Relaxed structures: Pnma Ca3SiO(100) on P-4m2 Ga2AsP(100) [zincblende (110)]

1 cell of Ca3SiO(100) on 3 of Ga2AsP(100), with [001] along [011]; the film is strained by +2.6% and +2.0% in the plane and −0.8% along its normal. The learned potential PET-MAD placed the film on the substrate, for up to three pairs of terminations. DFT then relaxed up to 6 Å on each side of the interface, with the rest of the substrate held and the rest of the film rigid, and the same atoms of each slab alone.

The interface (18 As, 42 Ca, 36 Ga, 14 O, 18 P and 14 Si atoms), relaxed in r2SCAN+rVV10:
142
Lattice="3.9122 5.5611 0 -7.8245 5.5611 0 0 0 60.48" pbc="T T F"
As 0 0.17 7.507
As -3.912 5.731 7.507
As 0 5.731 7.507
Ga -5.869 4.547 8.242
Ga -1.956 4.547 8.242
Ga 1.956 4.547 8.242
Ga 0.007 1.435 9.629
Ga -3.906 6.996 9.629
Ga 0.007 6.996 9.629
P -1.951 2.784 9.776
P -5.863 8.345 9.776
P -1.951 8.345 9.776
As 0.004 0.038 11.668
Ga -1.952 4.15 11.726
Ga 1.96 4.15 11.726
As -3.908 5.599 11.668
As 0.004 5.599 11.668
Ga -1.952 9.711 11.726
Ga 0 1.439 13.653
P -1.956 2.781 13.653
P 1.956 2.781 13.653
Ga -3.912 7 13.653
Ga 0 7 13.653
P -1.956 8.342 13.653
As 0 0 15.61
Ga -1.956 4.122 15.61
Ga 1.956 4.122 15.61
As -3.912 5.561 15.61
As 0 5.561 15.61
Ga -1.956 9.683 15.61
Ga 0 1.439 17.566
P -1.956 2.781 17.566
P 1.956 2.781 17.566
Ga -3.912 7 17.566
Ga 0 7 17.566
P -1.956 8.342 17.566
As 0 0 19.522
Ga -1.956 4.122 19.522
Ga 1.956 4.122 19.522
As -3.912 5.561 19.522
As 0 5.561 19.522
Ga -1.956 9.683 19.522
Ga 0 1.439 21.478
P -1.956 2.781 21.478
P 1.956 2.781 21.478
Ga -3.912 7 21.478
Ga 0 7 21.478
P -1.956 8.342 21.478
As 0 0 23.434
Ga -1.956 4.122 23.434
Ga 1.956 4.122 23.434
As -3.912 5.561 23.434
As 0 5.561 23.434
Ga -1.956 9.683 23.434
P -5.864 8.323 25.346
Ga 0.001 1.45 25.379
P -1.988 2.762 25.382
Ga -0.037 6.999 25.372
P -1.952 8.344 25.378
Ga -3.89 6.966 25.484
Ga -5.875 4.227 27.239
Ga 2.002 4.246 27.153
As 0.01 0.079 27.321
As -0.114 5.485 27.324
Ga -2.087 4.03 27.373
As -3.92 5.687 27.632
Ga -0.106 7.243 28.966
P 1.965 3.018 29.138
P -1.897 2.52 29.277
P -1.91 8.707 29.38
Ca 0.395 0.78 29.996
Ga -3.931 7.659 30.051
Ca -3.31 4.559 30.556
Ga 0.735 4.073 30.667
Ca -2.188 1.748 32.047
O -0.224 0.211 32.126
Ca -2.275 9.691 32.214
O -4.07 3.112 32.303
Si -4.205 6.985 32.342
Si -0.448 4.436 32.516
Ca 2.546 4.405 33.552
Ca 0.782 1.486 33.722
Ca -1.147 7.09 33.651
Ca -3.301 4.412 33.917
Si -2.14 1.664 35.393
O 1.745 3.04 35.385
Si -6.109 4.412 35.433
O -2.153 5.836 35.442
Ca -4.004 7.412 35.413
Ca -0.308 4.259 35.514
Ca 2.614 4.596 36.975
Ca -1.006 7.158 36.978
Ca 0.959 1.598 37.081
Ca -3.256 4.597 37.077
O -0.199 0.271 38.672
Ca -2.011 1.87 38.671
O -4.11 3.05 38.671
Si -0.198 4.441 38.651
Si -4.105 7.219 38.687
Ca -2.295 9.793 38.674
Ca 2.558 4.505 40.266
Ca -1.052 7.067 40.269
Ca 0.896 1.504 40.371
Ca -3.307 4.504 40.366
Si -2.15 1.658 41.941
O 1.759 3.05 41.961
Ca -0.339 4.231 41.968
Si -6.067 4.441 41.978
O -2.155 5.831 41.962
Ca -3.968 7.431 41.958
Ca 2.614 4.596 43.555
Ca -1.006 7.158 43.559
Ca 0.959 1.598 43.661
Ca -3.256 4.597 43.657
Si -0.198 4.441 45.231
O -0.199 0.271 45.252
Ca -2.011 1.87 45.252
O -4.11 3.05 45.252
Si -4.105 7.219 45.267
Ca -2.295 9.793 45.254
Ca 2.558 4.505 46.846
Ca -1.052 7.067 46.849
Ca -3.307 4.504 46.946
Ca 0.896 1.504 46.951
Si -2.122 1.688 48.46
O 1.765 3.057 48.509
Ca -0.347 4.221 48.505
Si -6.038 4.469 48.529
O -2.142 5.835 48.51
Ca -3.998 7.377 48.525
Ca 2.722 4.689 49.934
Ca -0.935 7.288 49.934
Ca 0.992 1.771 50.457
Ca -3.097 4.678 50.454
Si -0.111 4.557 51.627
Ca -6.1 4.384 51.696
Si -3.989 7.39 51.672
Ca -2.028 1.832 51.798
O 3.605 5.71 51.789
O -0.26 8.457 51.789
Ca 2.473 4.115 53.014
Ca -1.387 6.858 53.015

The strained slab of Pnma Ca3SiO(100) alone (42 Ca, 14 O and 14 Si atoms), relaxed in r2SCAN+rVV10:
70
Lattice="3.9122 5.5611 0 -7.8245 5.5611 0 0 0 35.84" pbc="T T F"
Ca 1.017 1.94 6.858
Ca -2.936 4.748 6.857
O -0.119 0.341 8.082
O -4.064 3.144 8.081
Ca -2.292 9.798 8.091
Ca -2.171 1.628 8.161
Si -0.352 4.207 8.206
Si -4.233 7.03 8.233
Ca 2.518 4.267 9.432
Ca -1.258 6.948 9.431
Ca 0.717 1.367 9.932
Ca -3.378 4.277 9.93
Si 1.691 7.115 11.333
O 1.719 2.977 11.362
Ca -0.335 4.234 11.357
O -2.201 5.762 11.361
Ca -4.019 7.344 11.37
Si -2.225 9.899 11.392
Ca 2.579 4.529 12.934
Ca -1.042 7.09 12.937
Ca 0.923 1.531 13.039
Ca -3.291 4.53 13.035
O -0.234 0.203 14.63
Ca -2.046 1.803 14.63
O -4.145 2.982 14.63
Si -0.233 4.373 14.609
Si -4.14 7.151 14.646
Ca -2.33 9.725 14.633
Ca 2.523 4.438 16.224
Ca -1.087 6.999 16.227
Ca 0.861 1.436 16.329
Ca -3.342 4.436 16.325
Si -2.185 1.59 17.9
O 1.724 2.982 17.92
Ca -0.374 4.164 17.927
Si -6.102 4.373 17.936
O -2.19 5.764 17.92
Ca -4.003 7.363 17.916
Ca 2.579 4.529 19.514
Ca -1.042 7.09 19.517
Ca 0.923 1.531 19.62
Ca -3.291 4.53 19.615
O -0.234 0.203 21.21
Ca -2.046 1.803 21.21
O -4.145 2.982 21.21
Si -0.233 4.373 21.189
Si -4.14 7.151 21.226
Ca -2.33 9.725 21.213
Ca 2.523 4.438 22.805
Ca -1.087 6.999 22.808
Ca 0.861 1.436 22.909
Ca -3.342 4.436 22.905
Si -2.157 1.621 24.418
O 1.729 2.99 24.467
Ca -0.382 4.153 24.463
Si -6.073 4.402 24.488
O -2.177 5.767 24.468
Ca -4.033 7.309 24.484
Ca 2.687 4.622 25.892
Ca -0.97 7.22 25.893
Ca 0.957 1.704 26.415
Ca -3.132 4.611 26.413
Si -0.147 4.489 27.586
Si -4.024 7.323 27.63
O 3.57 5.643 27.747
O -0.295 8.39 27.747
Ca -2.223 9.878 27.654
Ca -2.063 1.765 27.756
Ca 2.438 4.048 28.972
Ca -1.422 6.791 28.973

The interface (18 As, 42 Ca, 36 Ga, 14 O, 18 P and 14 Si atoms), relaxed in r2SCAN+rVV10:
142
Lattice="3.9122 5.5611 0 -7.8245 5.5611 0 0 0 60.48" pbc="T T F"
As 0 0.17 7.465
As -3.912 5.731 7.465
As 0 5.731 7.465
Ga -5.869 4.547 8.201
Ga -1.956 4.547 8.201
Ga 1.956 4.547 8.201
Ga 0.007 1.435 9.587
Ga -3.906 6.996 9.587
Ga 0.007 6.996 9.587
P -1.951 2.784 9.734
P -5.863 8.345 9.734
P -1.951 8.345 9.734
As 0.004 0.038 11.627
As -3.908 5.599 11.627
As 0.004 5.599 11.627
Ga -1.952 4.15 11.684
Ga 1.96 4.15 11.684
Ga -1.952 9.711 11.684
Ga 0 1.439 13.612
P -1.956 2.781 13.612
P 1.956 2.781 13.612
Ga -3.912 7 13.612
Ga 0 7 13.612
P -1.956 8.342 13.612
As 0 0 15.568
Ga -1.956 4.122 15.568
Ga 1.956 4.122 15.568
As -3.912 5.561 15.568
As 0 5.561 15.568
Ga -1.956 9.683 15.568
Ga 0 1.439 17.524
P -1.956 2.781 17.524
P 1.956 2.781 17.524
Ga -3.912 7 17.524
Ga 0 7 17.524
P -1.956 8.342 17.524
As 0 0 19.48
Ga -1.956 4.122 19.48
Ga 1.956 4.122 19.48
As -3.912 5.561 19.48
As 0 5.561 19.48
Ga -1.956 9.683 19.48
Ga 0 1.439 21.436
P -1.956 2.781 21.436
P 1.956 2.781 21.436
Ga -3.912 7 21.436
Ga 0 7 21.436
P -1.956 8.342 21.436
As 0 0 23.393
Ga -1.956 4.122 23.393
Ga 1.956 4.122 23.393
As -3.912 5.561 23.393
As 0 5.561 23.393
Ga -1.956 9.683 23.393
Ga -0.042 1.437 25.332
P -1.959 2.777 25.335
P 1.92 2.759 25.334
Ga -3.918 7.012 25.332
P -1.959 8.323 25.31
Ga 0.017 6.958 25.443
Ga -5.834 4.253 27.12
Ga -1.965 4.228 27.191
Ga 1.814 4.043 27.31
As 3.786 5.505 27.305
As -3.907 5.637 27.268
As -0.016 5.678 27.575
Ga -0.131 1.721 28.934
P -1.945 8.588 29.123
P -5.837 8.112 29.248
P -1.909 3.207 29.372
Ca -3.585 6.381 29.929
Ga -0.014 7.822 30.149
Ca 0.668 4.66 30.499
Ga -3.129 9.672 30.67
Ca -6.175 7.313 32.015
O -4.108 5.897 32.105
Ca -2.165 4.373 32.22
O -0.12 3.245 32.281
Si -0.265 7.088 32.383
Si -4.279 10.193 32.497
Ca -5.103 4.5 33.622
Ca -3.199 7.315 33.633
Ca -1.206 1.756 33.699
Ca 0.785 4.472 33.866
Si -2.167 4.514 35.413
O 1.785 5.933 35.446
Ca -0.285 7.214 35.42
Si -6.045 7.317 35.385
O -2.151 8.709 35.385
Ca -3.963 10.268 35.516
Ca 0.922 4.398 36.976
Ca -3.282 7.397 36.979
Ca -1.334 1.835 37.082
Ca -4.944 4.397 37.077
O -0.177 3.162 38.673
Ca -1.994 4.762 38.675
O -4.091 5.944 38.672
Ca -6.189 7.124 38.672
Si -0.183 7.336 38.688
Si -4.09 10.114 38.651
Ca 0.978 4.489 40.267
Ca -3.236 7.488 40.27
Ca -1.272 1.929 40.371
Ca -4.893 4.49 40.367
Si -6.05 7.336 41.942
Si -2.133 4.553 41.978
O 1.777 5.944 41.962
Ca -0.32 7.124 41.958
O -2.133 8.723 41.962
Ca -3.949 10.324 41.969
Ca 0.922 4.398 43.556
Ca -3.282 7.397 43.559
Ca -1.334 1.835 43.662
Ca -4.944 4.397 43.657
Si -4.09 10.114 45.232
O -0.177 3.162 45.253
Ca -1.994 4.762 45.255
O -4.091 5.944 45.252
Ca -6.189 7.124 45.252
Si -0.183 7.336 45.268
Ca 0.978 4.489 46.847
Ca -3.236 7.488 46.85
Ca -4.893 4.49 46.947
Ca -1.272 1.929 46.952
Si -2.107 4.592 48.504
O 1.783 5.965 48.508
Ca -0.336 7.116 48.497
Si -6.025 7.378 48.519
O -2.126 8.743 48.508
Ca -3.98 10.282 48.535
Ca -1.214 1.998 49.997
Ca -4.841 4.581 49.993
Ca 0.98 4.624 50.397
Ca -3.111 7.54 50.402
Si -0.126 7.435 51.63
Ca -6.096 7.273 51.718
Si -3.994 10.274 51.672
O -0.318 3.024 51.822
Ca -2.009 4.74 51.844
O -4.186 5.774 51.82
Ca -1.455 1.422 53.039
Ca -5.319 4.171 53.038

The strained slab of Pnma Ca3SiO(100) alone (42 Ca, 14 O and 14 Si atoms), relaxed in r2SCAN+rVV10:
70
Lattice="3.9122 5.5611 0 -7.8245 5.5611 0 0 0 35.84" pbc="T T F"
Ca 1.063 4.883 6.833
Ca -2.885 7.688 6.834
O -0.082 3.27 8.048
O -4.025 6.072 8.048
Ca -6.186 7.136 8.039
Ca -2.145 4.539 8.129
Si -0.312 7.136 8.205
Si -4.192 9.962 8.222
Ca -1.343 1.652 9.483
Ca -5.12 4.331 9.479
Ca 0.772 4.299 9.871
Ca -3.344 7.222 9.872
Si -2.207 4.449 11.334
Ca -0.313 7.137 11.344
O 1.732 5.872 11.363
Si -6.12 7.238 11.352
O -2.184 8.656 11.361
Ca -3.993 10.253 11.376
Ca 0.883 4.347 12.931
Ca -3.32 7.346 12.935
Ca -1.373 1.784 13.037
Ca -4.983 4.346 13.033
O -0.216 3.111 14.628
Ca -2.032 4.711 14.63
O -4.13 5.893 14.628
Ca -6.228 7.073 14.628
Si -0.222 7.285 14.644
Si -4.128 10.063 14.607
Ca 0.939 4.438 16.222
Ca -3.275 7.437 16.226
Ca -1.311 1.878 16.327
Ca -4.932 4.439 16.323
Si -2.172 4.502 17.934
O 1.739 5.893 17.918
Ca -0.359 7.073 17.914
Si -6.089 7.285 17.898
O -2.172 8.672 17.918
Ca -3.988 10.273 17.924
Ca 0.883 4.347 19.512
Ca -3.32 7.346 19.515
Ca -1.373 1.784 19.618
Ca -4.983 4.346 19.613
O -0.216 3.111 21.209
Ca -2.032 4.711 21.211
O -4.13 5.893 21.208
Ca -6.228 7.073 21.208
Si -0.222 7.285 21.224
Si -4.128 10.063 21.187
Ca 0.939 4.438 22.803
Ca -3.275 7.437 22.806
Ca -1.311 1.878 22.907
Ca -4.932 4.439 22.903
Si -2.146 4.541 24.46
O 1.744 5.914 24.463
Ca -0.375 7.065 24.452
Si -6.064 7.327 24.475
O -2.165 8.692 24.464
Ca -4.019 10.231 24.491
Ca -4.879 4.53 25.949
Ca -1.253 1.947 25.952
Ca 0.941 4.573 26.352
Ca -3.15 7.489 26.358
Si -0.164 7.384 27.585
Si -4.032 10.223 27.628
Ca -6.135 7.222 27.674
O -0.357 2.973 27.777
Ca -2.048 4.689 27.8
O -4.225 5.723 27.776
Ca -1.494 1.371 28.995
Ca -5.358 4.12 28.994

The interface (18 As, 42 Ca, 36 Ga, 14 O, 18 P and 14 Si atoms), relaxed in r2SCAN+rVV10:
142
Lattice="3.9122 5.5611 0 -7.8245 5.5611 0 0 0 60.48" pbc="T T F"
As 0 0.17 7.595
As -3.912 5.731 7.595
As 0 5.731 7.595
Ga -5.869 4.547 8.331
Ga -1.956 4.547 8.331
Ga 1.956 4.547 8.331
Ga 0.007 1.435 9.717
Ga -3.906 6.996 9.717
Ga 0.007 6.996 9.717
P -1.951 2.784 9.864
P -5.863 8.345 9.864
P -1.951 8.345 9.864
As 0.004 0.038 11.757
Ga -1.952 4.15 11.815
Ga 1.96 4.15 11.815
As -3.908 5.599 11.757
As 0.004 5.599 11.757
Ga -1.952 9.711 11.815
Ga 0 1.439 13.742
P -1.956 2.781 13.742
P 1.956 2.781 13.742
Ga -3.912 7 13.742
Ga 0 7 13.742
P -1.956 8.342 13.742
As 0 0 15.698
Ga -1.956 4.122 15.698
Ga 1.956 4.122 15.698
As -3.912 5.561 15.698
As 0 5.561 15.698
Ga -1.956 9.683 15.698
Ga 0 1.439 17.654
P -1.956 2.781 17.654
P 1.956 2.781 17.654
Ga -3.912 7 17.654
Ga 0 7 17.654
P -1.956 8.342 17.654
As 0 0 19.611
Ga -1.956 4.122 19.611
Ga 1.956 4.122 19.611
As -3.912 5.561 19.611
As 0 5.561 19.611
Ga -1.956 9.683 19.611
Ga 0 1.439 21.567
P -1.956 2.781 21.567
P 1.956 2.781 21.567
Ga -3.912 7 21.567
Ga 0 7 21.567
P -1.956 8.342 21.567
As 0 0 23.523
Ga -1.956 4.122 23.523
Ga 1.956 4.122 23.523
As -3.912 5.561 23.523
As 0 5.561 23.523
Ga -1.956 9.683 23.523
P -1.94 2.78 25.447
P -5.873 8.329 25.429
P -1.969 8.3 25.431
Ga 0.019 1.404 25.535
Ga -3.943 6.971 25.526
Ga 0.012 7.014 25.473
Ga 2.109 4.096 27.345
Ga -2.032 4.188 27.328
Ga -2.044 9.714 27.282
As 0.055 5.496 27.451
As -0.006 0.122 27.59
As -3.991 5.619 27.576
Ga 0.075 7.412 28.907
P -1.983 8.345 29.298
P -1.991 3.029 29.363
P 2.18 3.117 29.443
Ga -3.966 7.033 29.795
Ca -6.545 5.41 30.248
Ga 0.099 2.633 30.308
Ca -1.494 5.439 30.687
Ca 1.934 5.464 31.551
O -0.086 6.846 32.005
Si -4.029 5.912 32.09
O -3.755 10.097 32.052
Ca -1.858 8.54 32.158
Si 0.055 3.165 32.537
Ca -2.765 2.835 33.423
Ca -6.951 5.964 33.601
Ca -4.796 8.617 33.571
Ca -0.868 5.815 33.83
Ca -4 5.608 35.238
O -1.957 4.37 35.328
Si 1.981 5.766 35.307
O -5.838 7.17 35.332
Si -1.896 8.546 35.302
Ca 0.143 3.141 35.455
Ca -2.792 2.833 36.877
Ca -6.995 5.832 36.88
Ca -1.136 5.831 36.983
Ca -4.745 8.393 36.979
Si 0.021 2.988 38.553
Ca 1.834 5.559 38.574
Si -3.897 5.771 38.589
O 0.021 7.158 38.574
Ca -1.795 8.758 38.576
O -3.892 9.94 38.574
Ca -2.735 2.924 40.168
Ca -6.95 5.923 40.171
Ca -1.073 5.925 40.273
Ca -4.694 8.486 40.268
Si 1.973 5.771 41.843
Ca 0.162 3.198 41.87
O -1.936 4.379 41.864
Ca -4.033 5.559 41.86
O -5.847 7.158 41.864
Si -1.934 8.549 41.88
Ca -2.792 2.833 43.457
Ca -6.995 5.832 43.461
Ca -1.136 5.831 43.563
Ca -4.745 8.393 43.559
Si 0.021 2.988 45.133
Ca 1.834 5.559 45.154
Si -3.897 5.771 45.17
O 0.021 7.158 45.154
Ca -1.795 8.758 45.156
O -3.892 9.94 45.154
Ca -2.735 2.924 46.748
Ca -6.95 5.923 46.752
Ca -4.694 8.486 46.848
Ca -1.073 5.925 46.853
Ca 0.154 3.203 48.42
O -1.935 4.391 48.403
Ca -4.04 5.565 48.413
Si 2.008 5.755 48.411
O -5.856 7.161 48.401
Si -1.922 8.532 48.438
Ca -2.853 2.796 49.86
Ca -4.691 8.505 49.913
Ca -1.155 5.777 50.326
Ca -6.92 5.921 50.252
Si -0.003 3.043 51.554
Si -3.973 5.757 51.566
Ca 1.86 5.649 51.695
O 0.174 7.419 51.733
Ca -1.882 8.706 51.699
O -4.107 9.679 51.754
Ca -2.581 3.472 52.909
Ca -5.246 8.045 52.936

The strained slab of Pnma Ca3SiO(100) alone (42 Ca, 14 O and 14 Si atoms), relaxed in r2SCAN+rVV10:
70
Lattice="3.9122 5.5611 0 -7.8245 5.5611 0 0 0 35.84" pbc="T T F"
Ca -6.468 6.292 6.838
Ca -1.317 5.287 6.859
O -0.149 6.903 8.04
O -3.693 10.204 8.02
Ca 1.931 5.653 8.064
Ca -1.862 8.636 8.066
Si 0.073 3.015 8.206
Si -3.895 5.736 8.217
Ca -2.768 2.99 9.46
Ca -4.809 8.433 9.53
Ca -6.967 5.766 9.856
Ca -0.974 5.934 9.905
Si 1.964 5.777 11.325
Si -1.961 8.557 11.347
Ca 0.145 3.159 11.362
O -1.943 4.363 11.37
Ca -4.005 5.584 11.355
O -5.842 7.159 11.37
Ca -2.794 2.833 12.931
Ca -6.998 5.832 12.934
Ca -1.138 5.831 13.037
Ca -4.748 8.393 13.033
Si 0.019 2.988 14.607
Ca 1.832 5.559 14.627
Si -3.899 5.771 14.643
O 0.019 7.158 14.628
Ca -1.797 8.758 14.63
O -3.894 9.94 14.627
Ca -2.738 2.924 16.222
Ca -6.952 5.923 16.225
Ca -1.076 5.925 16.327
Ca -4.697 8.486 16.322
Ca 0.159 3.198 17.924
O -1.939 4.379 17.918
Ca -4.036 5.559 17.914
Si 1.97 5.771 17.897
O -5.849 7.158 17.918
Si -1.937 8.549 17.934
Ca -2.794 2.833 19.511
Ca -6.998 5.832 19.515
Ca -1.138 5.831 19.617
Ca -4.748 8.393 19.613
Si 0.019 2.988 21.187
Ca 1.832 5.559 21.208
Si -3.899 5.771 21.224
O 0.019 7.158 21.208
Ca -1.797 8.758 21.21
O -3.894 9.94 21.208
Ca -2.738 2.924 22.802
Ca -6.952 5.923 22.805
Ca -1.076 5.925 22.907
Ca -4.697 8.486 22.902
Ca 0.152 3.203 24.474
O -1.938 4.391 24.456
Ca -4.043 5.565 24.467
Si 2.006 5.755 24.465
O -5.859 7.161 24.455
Si -1.924 8.532 24.492
Ca -2.856 2.796 25.914
Ca -4.693 8.505 25.967
Ca -6.923 5.921 26.306
Ca -1.157 5.777 26.379
Si -0.006 3.043 27.608
Si -3.976 5.757 27.62
Ca 1.858 5.649 27.749
O 0.171 7.419 27.787
Ca -1.884 8.706 27.753
O -4.11 9.679 27.808
Ca -2.583 3.472 28.963
Ca -5.248 8.046 28.99
